Relaxed surfaces of Sc4GaTe (P4/nmm)

Miller indices refer to the conventional cell with roughly a = 4.2 Å, c = 15.1 Å. A slab's termination, or an adsorbate's site, needn't be the most stable one. Unless it was free, the lattice is the bulk crystal's, which may come from another functional.

A (112) slab (8 Ga, 32 Sc and 8 Te atoms, net moment 11.7 μB), relaxed in r2SCAN+rVV10:
48
Lattice="5.8575 0 0 0 16.3716 0 0 0 24.3852" pbc="T T F"
Te 0 3.939 7.374
Ga 2.929 12.153 7.542
Sc 0 12.757 7.939
Sc 1.485 1.407 7.965
Sc 4.372 1.407 7.965
Sc 2.929 4.467 7.982
Sc 1.445 9.909 8.048
Sc 4.412 9.909 8.048
Te 2.929 7.286 8.56
Sc 2.929 14.724 8.601
Ga 0 15.454 8.627
Sc 0 6.567 8.667
Ga 0 11.085 10.2
Te 2.929 2.794 10.264
Sc 0 3.522 10.387
Sc 2.929 11.652 10.418
Sc 1.461 0.237 10.732
Sc 4.397 0.237 10.732
Sc 1.464 8.762 10.84
Sc 4.393 8.762 10.84
Sc 2.929 5.577 11.156
Sc 0 13.74 11.271
Te 0 6.191 11.543
Ga 2.929 14.318 11.478
Te 0 1.798 12.842
Ga 2.929 10.042 12.907
Sc 0 10.62 13.114
Sc 2.929 2.411 13.229
Sc 1.464 15.598 13.545
Sc 4.393 15.598 13.545
Sc 1.461 7.752 13.653
Sc 4.397 7.752 13.653
Sc 0 4.467 13.999
Sc 2.929 12.709 13.968
Te 2.929 5.195 14.121
Ga 0 13.276 14.185
Sc 0 1.422 15.719
Te 2.929 0.703 15.825
Ga 0 8.906 15.758
Sc 2.929 9.636 15.784
Sc 1.445 14.451 16.337
Sc 4.412 14.451 16.337
Sc 2.929 3.522 16.403
Sc 1.485 6.582 16.42
Sc 4.372 6.582 16.42
Sc 0 11.604 16.447
Ga 2.929 12.207 16.843
Te 0 4.05 17.011

A (001) slab (2 Ga, 8 Sc and 2 Te atoms, net moment 2.7 μB), relaxed in r2SCAN+rVV10:
12
Lattice="4.1419 0 0 0 4.1419 0 0 0 27.97" pbc="T T F"
Sc 1.035 1.035 7.719
Te 3.106 3.106 7.983
Sc 3.106 1.035 10.317
Sc 1.035 3.106 10.317
Ga 1.035 1.035 12.27
Sc 3.106 3.106 12.865
Sc 1.035 1.035 15.105
Ga 3.106 3.106 15.7
Sc 3.106 1.035 17.653
Sc 1.035 3.106 17.653
Te 1.035 1.035 19.987
Sc 3.106 3.106 20.251

A (001) slab (2 Ga, 8 Sc and 2 Te atoms, net moment 0.5 μB), relaxed in r2SCAN+rVV10:
12
Lattice="4.1419 0 0 0 4.1419 0 0 0 27.977" pbc="T T F"
Sc 1.035 1.035 7.567
Ga 3.106 3.106 8.025
Sc 3.106 1.035 9.976
Sc 1.035 3.106 9.976
Te 1.035 1.035 12.207
Sc 3.106 3.106 12.873
Sc 1.035 1.035 15.104
Te 3.106 3.106 15.77
Sc 3.106 1.035 18.001
Sc 1.035 3.106 18.001
Ga 1.035 1.035 19.952
Sc 3.106 3.106 20.41

A (101) slab (6 Ga, 24 Sc and 6 Te atoms, net moment 2.9 μB), relaxed in r2SCAN+rVV10:
36
Lattice="4.1419 0 0 0 15.839 0 0 0 26.7959" pbc="T T F"
Sc 3.106 10.902 7.373
Te 3.106 4.945 7.987
Sc 1.035 13.354 8.513
Sc 3.106 7.698 8.79
Ga 1.035 0.262 8.996
Sc 3.106 2.193 9.033
Sc 1.035 10.236 9.359
Ga 3.106 12.215 9.902
Sc 1.035 4.908 10.062
Sc 3.106 14.993 10.757
Te 1.035 7.668 10.919
Sc 1.035 1.635 11.289
Sc 3.106 9.845 11.423
Te 3.106 3.729 11.852
Sc 1.035 12.303 12.084
Sc 3.106 6.514 12.762
Ga 1.035 15.061 12.864
Sc 3.106 1.098 13.36
Sc 1.035 9.325 13.436
Ga 3.106 11.201 13.931
Sc 1.035 3.909 14.034
Sc 3.106 13.96 14.711
Te 1.035 6.694 14.944
Sc 1.035 0.578 15.373
Sc 3.106 8.788 15.507
Te 3.106 2.755 15.877
Sc 1.035 11.269 16.039
Sc 3.106 5.516 16.734
Ga 1.035 14.048 16.893
Sc 3.106 0.187 17.437
Sc 1.035 8.23 17.763
Ga 3.106 10.162 17.8
Sc 1.035 2.726 18.006
Sc 3.106 12.909 18.282
Te 1.035 5.479 18.809
Sc 1.035 15.361 19.423

A (201) slab (10 Ga, 40 Sc and 10 Te atoms, net moment 12.6 μB), relaxed in r2SCAN+rVV10:
60
Lattice="4.1419 0 0 0 30.855 0 0 0 24.8633" pbc="T T F"
Te 1.035 24.334 7.555
Sc 3.106 8.051 7.74
Sc 1.035 11.048 7.695
Sc 3.106 26.494 7.684
Ga 3.106 12.895 8.288
Sc 3.106 2.998 8.457
Sc 1.035 29.108 8.505
Ga 1.035 1.068 8.609
Sc 1.035 18.364 8.7
Sc 3.106 15.658 8.849
Te 3.106 20.566 9.063
Sc 1.035 5.821 9.207
Sc 3.106 23.459 9.502
Te 1.035 8.667 9.731
Sc 3.106 10.788 9.932
Sc 1.035 26.236 9.868
Ga 3.106 28.152 10.103
Sc 1.035 13.279 10.352
Sc 3.106 0.174 10.496
Ga 1.035 16.159 10.628
Sc 1.035 2.72 10.71
Sc 3.106 18.127 10.85
Te 3.106 4.839 11.083
Sc 1.035 20.852 11.222
Sc 3.106 7.691 11.638
Te 1.035 23.736 11.631
Sc 3.106 25.939 11.934
Sc 1.035 10.54 12.05
Ga 3.106 12.431 12.291
Sc 1.035 28.484 12.263
Ga 1.035 0.494 12.572
Sc 3.106 15.296 12.6
Sc 3.106 2.386 12.813
Sc 1.035 17.841 12.929
Sc 1.035 5.235 13.225
Te 3.106 20.044 13.232
Sc 3.106 22.928 13.641
Te 1.035 8.086 13.78
Sc 1.035 25.653 14.013
Sc 3.106 10.206 14.154
Ga 3.106 27.621 14.235
Sc 1.035 12.752 14.367
Sc 3.106 30.502 14.512
Ga 1.035 15.628 14.76
Sc 1.035 2.138 14.931
Sc 3.106 17.545 14.995
Te 3.106 4.258 15.132
Sc 1.035 20.321 15.361
Sc 3.106 7.104 15.656
Te 1.035 23.214 15.8
Sc 1.035 28.123 16.014
Sc 3.106 25.417 16.163
Ga 3.106 11.857 16.254
Sc 1.035 9.928 16.407
Sc 3.106 14.673 16.358
Ga 1.035 0.031 16.575
Sc 1.035 4.875 17.123
Sc 3.106 1.877 17.169
Sc 1.035 17.286 17.18
Te 3.106 19.447 17.309

A (212) slab (12 Ga, 48 Sc and 12 Te atoms, net moment 10.6 μB), relaxed in r2SCAN+rVV10:
72
Lattice="9.2615 0 0 1.8523 15.7303 0 0 0 25.3234" pbc="T T F"
Sc 8.505 12.434 7.676
Sc 5.285 1.738 7.845
Sc 3.031 4.532 7.8
Sc 1.383 9.819 7.846
Te 1.437 6.969 8.055
Te 4.219 10.546 8.11
Ga 7.897 2.649 8.197
Ga 7.221 14.798 8.223
Sc 5.984 4.704 8.433
Sc 2.245 12.822 8.504
Sc 4.089 7.762 9.046
Sc 9.721 15.723 9.133
Sc 8.937 4.881 9.236
Sc 5.234 13.154 9.169
Sc 6.982 10.183 9.376
Sc 1.345 2.251 9.538
Te 6.968 7.305 9.719
Ga 3.264 15.173 9.806
Ga 4.108 3.093 9.929
Te 9.689 11.086 10.165
Sc 2.23 5.249 10.533
Sc 7.865 13.382 10.503
Sc 4.237 0.317 10.716
Sc 9.742 8.21 10.671
Sc 6.963 2.739 10.975
Sc 3.24 10.548 10.978
Sc 5.089 5.408 11.229
Sc 10.676 13.656 11.324
Ga 0.444 3.54 11.839
Te 3.21 7.767 11.814
Te 5.995 11.458 11.812
Ga 8.797 15.709 11.86
Sc 4.225 13.81 12.004
Sc 7.924 5.626 12.058
Sc 6.06 8.603 12.364
Sc 0.48 0.768 12.52
Sc 3.225 3.158 12.803
Sc 8.758 11.053 12.959
Sc 1.332 5.846 13.319
Sc 6.895 14.03 13.265
Ga 3.26 0.386 13.485
Ga 6.021 3.947 13.463
Te 8.823 8.198 13.512
Te 2.346 11.89 13.509
Sc 4.143 6.001 13.999
Sc 9.729 14.248 14.094
Sc 6.003 1.187 14.349
Sc 2.317 9.108 14.345
Sc 8.729 3.609 14.608
Sc 5.076 11.446 14.653
Sc 6.953 6.274 14.821
Sc 3.327 14.408 14.79
Te 5.129 8.57 15.159
Ga 8.858 0.833 15.395
Ga 2.293 4.484 15.518
Te 7.85 12.352 15.604
Sc 2.359 1.675 15.785
Sc 7.837 9.473 15.947
Sc 5.882 14.775 16.087
Sc 5.097 3.933 16.19
Sc 9.584 6.503 16.155
Sc 1.468 11.894 16.278
Sc 3.312 6.835 16.819
Sc 8.834 14.953 16.891
Ga 5.069 1.277 17.127
Ga 7.598 4.859 17.1
Te 1.338 9.111 17.213
Te 4.12 12.687 17.269
Sc 7.681 2.188 17.479
Sc 4.174 9.838 17.478
Sc 2.526 15.125 17.524
Sc 6.313 7.222 17.647

A (213) slab (12 Ga, 48 Sc and 12 Te atoms, net moment 14.5 μB), relaxed in r2SCAN+rVV10 with the first 30 atoms held:
72
Lattice="9.2615 0 0 -1.8523 16.2665 0 0 0 25.23" pbc="T T F"
Te -1.389 13.454 10.698
Sc 6.02 2.283 10.817
Sc 6.02 15.855 10.811
Sc -0.463 4.677 10.932
Sc 6.946 7.372 10.938
Te 5.094 9.773 11.05
Ga 2.315 5.572 11.592
Sc 7.872 10.73 11.688
Sc -0.463 16.172 11.681
Sc 0.463 7.688 11.808
Sc 1.389 13.13 11.801
Ga 8.798 2.022 11.897
Te 4.168 14.086 12.439
Sc 4.168 0.221 12.551
Sc 2.315 2.916 12.557
Sc 5.094 5.31 12.673
Sc 3.242 8.005 12.679
Te 1.389 10.406 12.791
Ga 7.872 6.204 13.333
Sc 6.946 0.538 13.422
Sc 4.168 11.362 13.429
Sc 6.02 8.321 13.549
Sc 6.946 13.763 13.542
Ga 5.094 2.655 13.638
Te 0.463 14.719 14.18
Sc 0.463 0.854 14.292
Sc 7.872 3.549 14.298
Sc 1.389 5.943 14.413
Sc -0.463 8.637 14.419
Te 6.946 11.039 14.532
Sc 4.891 6.187 7.467
Te 3.368 8.675 7.577
Sc 7.188 3.384 7.851
Sc 6.62 14.575 8.13
Ga 0.512 4.35 8.164
Sc 7.841 6.403 8.193
Sc 6.059 9.592 8.352
Ga 7.159 0.725 8.451
Sc -0.633 11.86 8.538
Te 2.283 12.792 8.905
Sc 1.554 6.71 8.964
Sc 0.345 15.088 8.953
Sc 0.473 1.732 9.217
Te -0.416 9.064 9.239
Sc 3.195 4.042 9.447
Sc 3.305 15.489 9.706
Ga 5.977 4.941 9.775
Sc 2.312 10.099 9.997
Ga 3.241 1.276 10.076
Sc 4.173 7.1 10.101
Sc 5.104 12.499 10.098
Sc 3.237 1.126 15.129
Sc 0.453 11.994 15.132
Ga 4.169 6.95 15.154
Sc 3.245 14.393 15.233
Ga 1.432 3.285 15.455
Sc 2.252 9.004 15.524
Sc 4.214 4.184 15.783
Sc 6.936 6.494 16.013
Te 5.973 15.428 15.991
Sc 5.855 1.516 16.266
Sc 5.212 9.404 16.277
Te 3.274 11.7 16.325
Sc 6.189 12.633 16.692
Ga 0.25 7.501 16.779
Sc -0.502 14.9 16.878
Sc 8.829 1.823 17.037
Ga 6.897 3.876 17.066
Sc -1.064 9.918 17.1
Sc 0.221 4.843 17.379
Te 2.189 15.818 17.653
Sc 2.518 2.039 17.763

A (117) slab (12 Ga, 48 Sc and 12 Te atoms, net moment 16 μB), relaxed in r2SCAN+rVV10:
72
Lattice="5.8575 0 0 2.9287 25.5738 0 0 0 28.8792" pbc="T T F"
Sc 5.857 2.029 7.765
Te 2.929 2.293 7.787
Sc 1.445 4.805 8.913
Sc 4.412 4.805 8.913
Sc 5.857 25.236 9.367
Te 2.929 25.3 9.547
Ga 2.929 7.008 9.665
Sc 5.857 7.18 10.416
Sc 5.857 10.896 10.361
Sc 1.468 2.317 10.589
Sc 4.389 2.317 10.589
Ga 2.929 11.472 10.666
Sc 2.929 22.762 11.087
Sc 4.416 13.802 11.179
Sc 7.299 13.802 11.179
Te 5.857 22.817 11.272
Ga 5.857 4.611 11.381
Sc 2.929 4.989 11.857
Sc 2.929 8.711 11.901
Te 2.929 16.279 11.968
Sc 4.398 25.456 12.284
Sc 7.317 25.456 12.284
Ga 5.857 9.06 12.435
Sc 5.857 16.579 12.695
Sc 5.857 20.105 12.771
Ga 2.929 2.252 13.048
Sc 1.465 11.408 13.057
Sc 4.392 11.408 13.057
Te 2.929 20.482 13.117
Sc 5.857 2.571 13.531
Sc 5.857 6.293 13.713
Te 5.857 13.899 13.838
Sc 4.384 23.066 14.016
Sc 7.331 23.066 14.016
Ga 2.929 6.702 14.132
Sc 2.929 14.381 14.324
Sc 2.929 17.731 14.556
Ga 2.929 25.411 14.747
Sc 1.474 9.046 14.863
Sc 4.384 9.046 14.863
Te 5.857 18.214 15.041
Sc 2.929 0.246 15.166
Sc 2.929 3.968 15.348
Ga 5.857 4.287 15.831
Te 2.929 11.631 15.763
Sc 4.392 20.704 15.822
Sc 7.323 20.704 15.822
Sc 5.857 12.008 16.108
Sc 5.857 15.534 16.184
Ga 5.857 23.053 16.445
Sc 1.459 6.656 16.595
Sc 4.398 6.656 16.595
Te 2.929 15.833 16.912
Sc 5.857 1.55 17.022
Sc 2.929 23.402 16.978
Ga 2.929 1.928 17.498
Te 5.857 9.296 17.607
Sc 4.416 18.311 17.701
Sc 7.299 18.311 17.701
Sc 2.929 9.351 17.792
Ga 2.929 20.641 18.213
Sc 1.461 4.222 18.29
Sc 4.397 4.222 18.29
Sc 5.857 21.216 18.518
Sc 5.857 24.933 18.463
Ga 2.929 25.105 19.214
Te 2.929 6.812 19.332
Sc 5.857 6.877 19.513
Sc 1.483 1.734 19.966
Sc 4.374 1.734 19.966
Te 5.857 4.245 21.092
Sc 2.929 4.51 21.114

A (102) slab (6 Ga, 24 Sc and 6 Te atoms, net moment 5.7 μB), relaxed in r2SCAN+rVV10 with the first 14 atoms held:
36
Lattice="4.1419 0 0 0 17.3879 0 0 0 25.6475" pbc="T T F"
Sc 3.106 16.145 10.914
Sc 3.106 7.778 11.092
Sc 3.106 4.243 11.531
Sc 3.106 12.933 11.53
Sc 1.035 1.306 12.295
Sc 1.035 10.003 12.297
Sc 1.035 15.158 12.735
Sc 1.035 6.792 12.912
Ga 1.035 12.487 13.643
Te 1.035 3.854 13.676
Ga 3.106 8.476 13.825
Te 3.106 17.109 13.792
Sc 3.106 14.172 14.556
Sc 3.106 5.805 14.733
Sc 3.106 10.429 7.365
Sc 3.106 6.022 8.052
Sc 3.106 14.333 8.197
Sc 1.035 3.344 8.794
Sc 1.035 17.136 8.848
Sc 1.035 8.678 8.997
Sc 1.035 11.899 9.135
Ga 1.035 14.52 9.984
Te 3.106 1.619 10.089
Te 1.035 5.869 10.141
Ga 3.106 10.367 10.165
Sc 3.106 10.966 15.109
Sc 3.106 2.294 15.182
Sc 1.035 8.018 15.936
Sc 1.035 16.622 15.944
Sc 1.035 13.181 16.398
Sc 1.035 4.657 16.772
Ga 1.035 10.579 17.116
Te 1.035 1.777 17.195
Ga 3.106 6.46 17.298
Te 3.106 15.071 17.48
Sc 3.106 11.838 18.251

A (113) slab (10 Ga, 40 Sc and 10 Te atoms, net moment 12.7 μB), relaxed in r2SCAN+rVV10:
60
Lattice="5.8575 0 0 2.9287 17.6328 0 0 0 26.8405" pbc="T T F"
Te 5.857 2.957 7.39
Sc 1.491 0.363 7.563
Sc 4.367 0.363 7.563
Sc 5.857 14.988 7.834
Ga 2.929 15.624 7.896
Sc 2.929 3.373 8.051
Ga 2.929 11.028 8.772
Sc 4.412 8.716 8.959
Sc 7.303 8.716 8.959
Sc 5.857 5.353 9.064
Te 2.929 6.049 9.096
Sc 5.857 11.51 9.339
Te 2.929 1.392 10.06
Sc 2.929 13.505 10.086
Sc 4.384 16.435 10.143
Sc 7.331 16.435 10.143
Sc 5.857 2.062 10.311
Ga 5.857 14.03 10.451
Ga 5.857 9.554 11.282
Sc 2.929 3.977 11.407
Sc 1.467 7.178 11.559
Sc 4.391 7.178 11.559
Sc 2.929 10.108 11.572
Te 5.857 4.536 11.835
Te 2.929 17.599 12.523
Sc 4.385 14.935 12.683
Sc 7.33 14.935 12.683
Sc 5.857 12.009 12.769
Sc 2.929 0.553 12.887
Ga 2.929 12.549 13.026
Ga 2.929 8.123 13.814
Sc 5.857 2.486 13.953
Sc 5.857 8.663 14.072
Sc 1.473 5.737 14.158
Sc 4.385 5.737 14.158
Te 2.929 3.073 14.317
Te 5.857 16.136 15.006
Sc 2.929 10.565 15.269
Sc 4.391 13.494 15.282
Sc 7.324 13.494 15.282
Sc 2.929 16.695 15.433
Ga 5.857 11.118 15.558
Ga 5.857 6.642 16.389
Sc 2.929 0.977 16.529
Sc 1.474 4.237 16.697
Sc 4.384 4.237 16.697
Te 5.857 1.647 16.781
Sc 2.929 7.167 16.754
Sc 5.857 9.162 17.502
Te 2.929 14.623 17.744
Sc 5.857 15.319 17.776
Sc 4.412 11.956 17.882
Sc 7.303 11.956 17.882
Ga 2.929 9.644 18.069
Sc 2.929 17.299 18.789
Ga 2.929 5.048 18.944
Sc 5.857 5.684 19.006
Sc 1.438 2.677 19.278
Sc 4.42 2.677 19.278
Te 2.929 0.083 19.451

A (100) slab (6 Ga, 24 Sc and 6 Te atoms, net moment 6.2 μB), relaxed in r2SCAN+rVV10:
36
Lattice="4.1419 0 0 0 15.2879 0 0 0 25.2547" pbc="T T F"
Sc 3.106 3.68 7.242
Sc 3.106 11.63 7.311
Te 1.035 5.929 7.355
Sc 1.035 1.008 7.738
Sc 1.035 8.833 7.66
Ga 1.035 13.499 7.659
Ga 3.106 1.75 9.425
Sc 1.035 3.713 9.404
Sc 3.106 6.519 9.455
Te 3.106 9.439 9.594
Sc 1.035 11.609 9.563
Sc 3.106 14.141 9.621
Sc 1.035 1.122 11.519
Sc 3.106 3.675 11.503
Te 1.035 5.878 11.533
Sc 1.035 8.768 11.633
Sc 3.106 11.635 11.692
Ga 1.035 13.561 11.675
Ga 3.106 1.726 13.58
Sc 1.035 3.653 13.563
Sc 3.106 6.52 13.622
Te 3.106 9.41 13.722
Sc 3.106 14.166 13.735
Sc 1.035 11.613 13.752
Sc 1.035 1.147 15.633
Sc 3.106 3.679 15.691
Te 1.035 5.849 15.661
Sc 1.035 8.769 15.799
Ga 1.035 13.538 15.83
Sc 3.106 11.575 15.851
Sc 3.106 14.28 17.516
Ga 3.106 1.789 17.596
Sc 3.106 6.455 17.595
Sc 1.035 3.658 17.943
Te 3.106 9.359 17.899
Sc 1.035 11.608 18.012

A (116) slab (12 Ga, 48 Sc and 12 Te atoms, net moment 13.2 μB), relaxed in r2SCAN+rVV10:
72
Lattice="5.8575 0 0 0 23.2919 0 0 0 28.6053" pbc="T T F"
Sc 0 2.61 7.784
Te 2.929 2.902 7.766
Sc 1.447 5.513 8.655
Sc 4.411 5.513 8.655
Ga 2.929 7.772 9.202
Sc 0 11.839 9.545
Sc 2.929 0.451 9.555
Te 0 0.461 9.786
Ga 2.929 12.428 9.811
Sc 0 8.032 9.915
Sc 1.441 14.791 10.221
Sc 4.416 14.791 10.221
Sc 1.466 3.186 10.55
Sc 4.391 3.186 10.55
Te 2.929 17.279 10.933
Ga 0 5.556 11.121
Sc 2.929 9.718 11.234
Sc 0 21.189 11.436
Sc 2.929 5.971 11.561
Sc 0 17.643 11.617
Ga 0 10.107 11.736
Te 2.929 21.627 11.746
Sc 1.464 12.493 12.186
Sc 4.394 12.493 12.186
Sc 1.471 0.96 12.482
Sc 4.386 0.96 12.482
Te 0 15.026 12.902
Ga 2.929 3.367 13.014
Sc 0 7.425 13.283
Sc 2.929 19.021 13.287
Sc 2.929 15.5 13.403
Sc 0 3.741 13.456
Ga 2.929 7.885 13.677
Te 0 19.473 13.825
Sc 1.468 10.256 14.157
Sc 4.389 10.256 14.157
Sc 1.461 22.056 14.448
Sc 4.397 22.056 14.448
Te 2.929 12.84 14.78
Ga 0 1.136 14.929
Sc 2.929 5.28 15.149
Sc 0 16.813 15.202
Sc 2.929 1.596 15.322
Sc 0 13.292 15.318
Ga 0 5.654 15.591
Te 2.929 17.287 15.703
Sc 1.457 8.061 16.124
Sc 4.4 8.061 16.124
Sc 1.465 19.82 16.419
Sc 4.392 19.82 16.419
Te 0 10.686 16.859
Ga 2.929 22.205 16.869
Sc 0 3.049 17.044
Sc 2.929 14.67 16.988
Sc 2.929 11.123 17.169
Sc 0 22.594 17.371
Ga 2.929 3.465 17.484
Te 0 15.034 17.672
Sc 1.462 5.835 18.055
Sc 4.395 5.835 18.055
Sc 1.487 17.522 18.384
Sc 4.37 17.522 18.384
Sc 2.929 0.988 18.691
Te 2.929 8.56 18.82
Ga 0 19.885 18.794
Sc 0 8.57 19.051
Sc 2.929 20.474 19.06
Ga 0 1.248 19.403
Sc 1.482 3.508 19.951
Sc 4.375 3.508 19.951
Te 0 6.119 20.839
Sc 2.929 6.411 20.822

A (103) slab (8 Ga, 32 Sc and 8 Te atoms, net moment 8.3 μB), relaxed in r2SCAN+rVV10 with the first 18 atoms held:
48
Lattice="4.1419 0 0 0 19.7006 0 0 0 27.7432" pbc="T T F"
Te 3.106 17.06 12.05
Sc 3.106 10.762 12.269
Sc 3.106 14.032 12.258
Sc 1.035 4.47 12.493
Sc 1.035 7.74 12.482
Te 1.035 1.443 12.701
Ga 3.106 5.957 13.701
Sc 1.035 12.726 13.865
Sc 3.106 19.309 13.878
Sc 3.106 3.164 14.1
Sc 1.035 16.282 14.087
Ga 1.035 9.933 14.264
Te 3.106 14.447 15.264
Sc 3.106 8.15 15.483
Sc 3.106 11.419 15.472
Sc 1.035 1.858 15.707
Sc 1.035 5.128 15.696
Te 1.035 18.531 15.915
Sc 3.106 4.609 7.623
Sc 3.106 8.601 7.587
Sc 1.035 1.819 7.943
Ga 1.035 14.89 8.013
Te 3.106 19.581 8.732
Sc 3.106 16.615 8.797
Sc 1.035 7.011 9.104
Sc 3.106 13.253 9.144
Sc 1.035 10.205 9.543
Te 1.035 4.07 9.626
Ga 3.106 8.54 10.431
Sc 3.106 2.171 10.643
Sc 1.035 15.357 10.649
Sc 1.035 18.907 10.803
Sc 3.106 5.804 10.893
Ga 1.035 12.534 11.038
Ga 3.106 3.279 16.892
Sc 1.035 10.113 17.123
Sc 3.106 16.729 17.114
Sc 3.106 0.5 17.323
Sc 1.035 13.636 17.28
Ga 1.035 7.366 17.544
Sc 3.106 5.6 18.253
Te 3.106 11.835 18.49
Sc 1.035 2.662 18.837
Sc 3.106 8.703 18.936
Te 1.035 15.906 19.005
Sc 1.035 18.845 19.142
Ga 3.106 0.949 19.944
Sc 1.035 6.629 20.251

A (105) slab (10 Ga, 40 Sc and 10 Te atoms, net moment 11.5 μB), relaxed in r2SCAN+rVV10:
60
Lattice="4.1419 0 0 0 25.7409 0 0 0 28.0098" pbc="T T F"
Te 1.035 4.657 7.384
Sc 1.035 7.726 7.9
Sc 3.106 2.804 8.38
Ga 1.035 16.054 8.627
Sc 1.035 18.994 8.77
Sc 3.106 5.956 9.174
Sc 1.035 10.665 9.195
Ga 3.106 8.808 9.388
Sc 3.106 13.94 9.364
Te 1.035 1.244 9.859
Sc 3.106 17.175 10.049
Sc 1.035 22.113 10.215
Sc 1.035 4.333 10.455
Te 3.106 20.053 10.666
Sc 3.106 24.884 10.712
Ga 1.035 12.665 10.994
Sc 1.035 7.536 11.195
Sc 1.035 15.452 11.316
Sc 3.106 2.704 11.696
Sc 3.106 10.522 11.788
Ga 3.106 5.551 11.998
Sc 3.106 13.794 12.546
Sc 1.035 18.862 12.456
Te 1.035 23.82 12.545
Sc 1.035 1.058 12.969
Te 3.106 16.784 13.108
Sc 3.106 21.738 13.078
Ga 1.035 9.259 13.474
Sc 1.035 4.254 13.733
Sc 1.035 12.074 13.751
Sc 3.106 7.241 14.277
Sc 3.106 25.162 14.259
Ga 3.106 2.236 14.536
Sc 1.035 15.498 14.932
Te 1.035 20.452 14.902
Sc 3.106 10.437 15.041
Te 3.106 13.415 15.465
Sc 1.035 23.442 15.464
Sc 3.106 18.373 15.554
Ga 1.035 5.944 16.012
Sc 1.035 0.972 16.222
Sc 1.035 8.791 16.314
Sc 3.106 21.784 16.694
Sc 3.106 3.959 16.815
Ga 3.106 24.571 17.016
Sc 1.035 12.352 17.298
Te 1.035 17.183 17.344
Sc 3.106 7.161 17.554
Sc 3.106 15.123 17.795
Sc 1.035 20.061 17.961
Te 3.106 10.251 18.151
Ga 1.035 2.687 18.622
Sc 1.035 23.296 18.646
Sc 3.106 0.83 18.815
Sc 1.035 5.539 18.836
Sc 3.106 18.241 19.24
Ga 3.106 21.182 19.383
Sc 1.035 8.69 19.63
Sc 3.106 3.769 20.11
Te 3.106 6.838 20.626

A (116) slab (12 Ga, 48 Sc and 12 Te atoms, net moment 20.2 μB), relaxed in r2SCAN+rVV10:
72
Lattice="5.8575 0 0 0 23.2919 0 0 0 30.5276" pbc="T T F"
Sc 0 2.714 7.781
Te 2.929 2.98 7.779
Sc 1.443 5.571 8.7
Sc 4.414 5.571 8.7
Ga 2.929 7.792 9.267
Sc 2.929 0.497 9.575
Te 0 0.578 9.758
Sc 0 8.137 9.906
Sc 1.467 3.242 10.572
Sc 4.39 3.242 10.572
Ga 0 5.613 11.145
Sc 2.929 9.567 11.405
Sc 0 21.453 11.486
Sc 2.929 5.988 11.607
Te 2.929 21.568 11.669
Ga 0 10.208 11.754
Sc 1.477 12.587 12.162
Sc 4.38 12.587 12.162
Sc 1.468 0.972 12.475
Sc 4.389 0.972 12.475
Te 0 15.118 12.768
Ga 2.929 3.375 13.038
Sc 0 7.485 13.291
Sc 2.929 18.987 13.335
Sc 0 3.764 13.474
Sc 2.929 15.46 13.499
Ga 2.929 7.91 13.742
Te 0 19.37 13.686
Sc 1.462 10.311 14.163
Sc 4.396 10.311 14.163
Sc 1.457 22.014 14.382
Sc 4.4 22.014 14.382
Te 2.929 12.847 14.79
Ga 0 1.129 14.924
Sc 2.929 5.287 15.165
Sc 0 13.392 15.245
Sc 0 16.711 15.282
Sc 2.929 1.524 15.362
Ga 0 5.682 15.604
Te 2.929 17.256 15.738
Sc 1.457 8.089 16.146
Sc 4.4 8.089 16.146
Sc 1.462 19.792 16.364
Sc 4.396 19.792 16.364
Te 0 10.733 16.841
Ga 2.929 22.193 16.786
Sc 2.929 14.643 17.028
Sc 0 3.047 17.053
Sc 2.929 11.116 17.193
Sc 0 22.618 17.236
Ga 2.929 3.436 17.489
Te 0 14.985 17.759
Sc 1.468 5.839 18.052
Sc 4.389 5.839 18.052
Sc 1.477 17.516 18.366
Sc 4.38 17.516 18.366
Ga 0 19.895 18.774
Sc 2.929 0.823 18.92
Te 2.929 8.535 18.859
Sc 0 8.65 19.042
Sc 2.929 20.536 19.123
Ga 0 1.198 19.382
Sc 1.467 3.569 19.956
Sc 4.39 3.569 19.956
Sc 0 21.966 20.622
Te 0 6.234 20.77
Sc 2.929 6.315 20.952
Ga 2.929 22.311 21.26
Sc 1.443 1.24 21.828
Sc 4.414 1.24 21.828
Te 2.929 3.831 22.749
Sc 0 4.097 22.747

A (113) slab (10 Ga, 40 Sc and 10 Te atoms, net moment 9.4 μB), relaxed in r2SCAN+rVV10:
60
Lattice="5.8575 0 0 2.9287 17.6328 0 0 0 26.7713" pbc="T T F"
Ga 5.857 9.482 7.506
Sc 1.48 7.178 7.719
Sc 4.378 7.178 7.719
Sc 2.929 3.892 7.86
Te 5.857 4.436 7.853
Sc 2.929 10.029 7.983
Te 5.857 0.016 8.602
Sc 4.408 15.064 8.727
Sc 7.307 15.064 8.727
Sc 5.857 11.91 8.907
Ga 2.929 12.642 9.032
Sc 2.929 0.587 9.129
Ga 2.929 8.057 9.998
Sc 5.857 2.469 10.217
Sc 1.462 5.675 10.306
Sc 4.396 5.675 10.306
Sc 5.857 8.597 10.292
Te 2.929 3.048 10.606
Te 5.857 16.141 11.176
Sc 4.389 13.504 11.285
Sc 7.326 13.504 11.285
Sc 2.929 10.562 11.367
Sc 2.929 16.77 11.504
Ga 5.857 11.102 11.668
Ga 5.857 6.641 12.551
Sc 2.929 0.989 12.714
Sc 2.929 7.177 12.84
Sc 1.457 4.253 12.907
Sc 4.401 4.253 12.907
Te 5.857 1.591 13.097
Te 2.929 14.703 13.674
Sc 5.857 9.117 13.931
Sc 4.385 12.041 13.864
Sc 7.33 12.041 13.864
Sc 5.857 15.305 14.057
Ga 2.929 9.653 14.22
Ga 2.929 5.192 15.104
Sc 2.929 17.156 15.268
Sc 5.857 5.732 15.405
Sc 1.46 2.79 15.486
Sc 4.397 2.79 15.486
Te 2.929 0.153 15.596
Te 5.857 13.246 16.165
Sc 2.929 7.697 16.48
Sc 4.391 10.619 16.466
Sc 7.324 10.619 16.466
Sc 2.929 13.825 16.554
Ga 5.857 8.237 16.773
Sc 5.857 15.707 17.642
Ga 5.857 3.652 17.739
Sc 2.929 4.384 17.864
Sc 1.479 1.23 18.045
Sc 4.379 1.23 18.045
Te 2.929 16.278 18.169
Sc 5.857 6.265 18.788
Te 2.929 11.858 18.919
Sc 5.857 12.402 18.911
Sc 4.408 9.116 19.052
Sc 7.307 9.116 19.052
Ga 2.929 6.812 19.265
